Relaxed structures: TiAl(101) on Hf-ended SrHfO3(101) (orthorhombic perovskite structure)

The metal film is strained to fit the substrate, and the learned potential PET-MAD placed it. DFT then relaxed the substrate's upper half and the film's two nearest planes, with the rest of the film rigid.

The substrate's slab alone (24 Hf, 72 O and 24 Sr atoms), relaxed in r2SCAN+rVV10:
120
Lattice="8.1563 -8.1393 0 8.1563 8.1393 0 0 0 30.9409" pbc="T T F"
O 6.045 -4.402 5.519
O 10.437 -3.723 5.5
O 2.281 -0.348 5.5
O 10.438 -0.348 5.5
O 6.045 0.331 5.519
O 14.201 0.331 5.519
O 6.045 3.737 5.519
O 10.437 4.416 5.5
Sr 4.061 -2.036 5.59
Sr 8.526 -2.035 5.574
Sr 12.217 -2.036 5.59
Sr 8.526 6.104 5.574
Sr 7.92 -6.105 5.688
Sr 4.154 2.034 5.717
Sr 7.92 2.034 5.688
Sr 12.31 2.034 5.717
O 9.945 -6.105 7.154
O 9.945 2.034 7.154
O 8.219 -3.698 7.348
O 8.219 -0.373 7.348
O 8.219 4.441 7.348
O 8.219 7.766 7.348
O 5.749 -2.035 7.35
O 13.905 -2.035 7.35
Hf 6.171 -4.058 7.513
Hf 10.256 -4.092 7.498
Hf 2.1 0.021 7.498
Hf 6.171 -0.013 7.513
Hf 10.256 0.021 7.498
Hf 14.327 -0.013 7.513
Hf 10.256 4.048 7.498
Hf 6.171 4.082 7.513
O 4.136 0.376 7.739
O 12.293 0.376 7.739
O 4.136 3.692 7.738
O 12.293 3.692 7.738
O 6.572 -6.105 7.79
O 2.399 -2.035 7.832
O 10.555 -2.036 7.832
O 6.572 2.034 7.79
Sr 4.247 -2.035 9.549
Sr 8.297 -2.035 9.475
Sr 12.403 -2.035 9.549
Sr 8.297 6.104 9.475
O 10.022 -4.372 9.585
O 6.409 -3.755 9.592
O 6.409 -0.316 9.592
O 14.565 -0.316 9.592
O 1.866 0.301 9.585
O 10.022 0.301 9.585
O 10.022 3.768 9.585
O 6.409 4.384 9.592
Sr 8.139 -6.105 9.743
Sr 4.013 2.034 9.701
Sr 8.139 2.034 9.743
Sr 12.169 2.034 9.701
O 5.948 2.036 11.267
O 14.104 2.036 11.267
O 4.131 -3.784 11.392
O 12.287 -3.784 11.392
O 9.923 -2.035 11.365
O 4.131 -0.284 11.391
O 12.287 -0.284 11.391
O 9.923 6.105 11.365
Hf 6.18 -4.064 11.605
Hf 10.239 -4.062 11.611
Hf 2.082 -0.007 11.611
Hf 6.18 -0.004 11.605
Hf 10.239 -0.007 11.611
Hf 14.337 -0.004 11.605
Hf 6.18 4.075 11.605
Hf 10.239 4.077 11.611
O 8.209 -7.83 11.862
O 8.209 -4.377 11.862
O 8.209 0.309 11.862
O 2.427 2.035 11.9
O 10.583 2.035 11.9
O 8.209 3.762 11.862
O 6.386 -2.034 12.009
O 6.386 6.105 12.009
O 5.925 -4.379 13.66
O 10.45 -3.724 13.673
Sr 4.247 -2.034 13.676
Sr 12.404 -2.034 13.676
O 2.293 -0.345 13.673
O 10.449 -0.345 13.673
O 5.926 0.316 13.66
O 14.083 0.316 13.66
O 5.925 3.76 13.66
O 10.45 4.415 13.673
Sr 8.171 -6.103 13.838
Sr 8.259 -2.034 13.752
Sr 8.171 2.036 13.838
Sr 8.259 6.106 13.752
Sr 4.054 2.037 13.876
Sr 12.21 2.037 13.876
O 10.187 -6.103 15.449
O 8.202 -4.026 15.396
O 6.15 -2.033 15.4
O 0.045 -0.04 15.395
O 8.202 -0.04 15.395
O 10.187 2.036 15.449
O 8.202 4.113 15.396
O 6.15 6.107 15.4
Hf 6.145 -4.102 15.588
Hf 10.259 -4.004 15.609
Hf 2.103 -0.063 15.608
Hf 10.259 -0.063 15.608
Hf 6.145 0.037 15.587
Hf 14.302 0.037 15.587
Hf 6.145 4.037 15.588
Hf 10.259 4.135 15.609
O 4.123 -4.116 15.782
O 4.123 0.05 15.78
O 12.279 0.05 15.78
O 4.123 4.023 15.782
O 6.285 -6.102 15.916
O 6.285 2.037 15.916
O 10.19 -2.034 16.038
O 10.19 6.106 16.038

The strained film alone (40 Al and 40 Ti atoms), relaxed in r2SCAN+rVV10:
80
Lattice="8.1563 -8.1393 0 8.1563 8.1393 0 0 0 30.9409" pbc="T T F"
Al 10.892 -4.316 18.018
Al 8.445 -3.502 18.018
Al 5.998 -2.688 18.018
Al 3.551 -1.874 18.018
Al 1.104 -1.061 18.018
Al 14.97 -0.247 18.018
Al 12.523 0.567 18.018
Al 10.076 1.381 18.018
Al 7.629 2.195 18.018
Al 5.182 3.009 18.018
Ti 8.856 -6.346 18.194
Ti 6.409 -5.532 18.194
Ti 12.934 -2.276 18.194
Ti 10.487 -1.462 18.194
Ti 8.04 -0.648 18.194
Ti 5.593 0.166 18.194
Ti 3.146 0.98 18.194
Ti 12.118 3.421 18.194
Ti 9.671 4.235 18.194
Ti 7.224 5.049 18.194
Ti 8.348 -7.856 20.491
Al 10.389 -5.817 20.464
Al 7.943 -5.003 20.464
Al 5.496 -4.189 20.464
Ti 12.426 -3.787 20.491
Ti 9.979 -2.973 20.491
Ti 7.532 -2.159 20.491
Al 14.468 -1.748 20.464
Ti 5.086 -1.345 20.491
Al 12.021 -0.934 20.464
Ti 2.639 -0.531 20.491
Al 9.574 -0.12 20.464
Al 7.127 0.694 20.464
Ti 14.057 1.097 20.491
Al 4.68 1.508 20.464
Ti 11.611 1.911 20.491
Ti 9.164 2.725 20.491
Ti 6.717 3.539 20.491
Al 11.205 4.764 20.464
Al 8.758 5.578 20.464
Al 7.426 -6.546 22.811
Ti 9.465 -4.511 22.811
Ti 7.018 -3.697 22.811
Ti 4.571 -2.883 22.811
Al 11.504 -2.476 22.811
Ti 2.125 -2.069 22.811
Al 9.057 -1.662 22.811
Al 6.611 -0.848 22.811
Ti 13.543 -0.441 22.811
Al 4.164 -0.034 22.811
Ti 11.096 0.372 22.811
Al 1.717 0.779 22.811
Ti 8.65 1.186 22.811
Ti 6.203 2 22.811
Al 13.136 2.407 22.811
Ti 3.756 2.814 22.811
Al 10.689 3.221 22.811
Al 8.242 4.035 22.811
Al 5.795 4.849 22.811
Ti 7.834 6.884 22.811
Ti 8.937 -6.091 25.119
Ti 6.49 -5.277 25.119
Al 10.976 -4.057 25.119
Al 8.529 -3.243 25.119
Al 6.083 -2.429 25.119
Ti 13.015 -2.022 25.119
Al 3.636 -1.615 25.119
Ti 10.569 -1.208 25.119
Al 1.189 -0.801 25.119
Ti 8.122 -0.394 25.119
Al 15.054 0.013 25.119
Ti 5.675 0.42 25.119
Al 12.608 0.827 25.119
Ti 3.228 1.234 25.119
Al 10.161 1.641 25.119
Al 7.714 2.455 25.119
Al 5.267 3.269 25.119
Ti 12.2 3.676 25.119
Ti 9.753 4.49 25.119
Ti 7.306 5.303 25.119
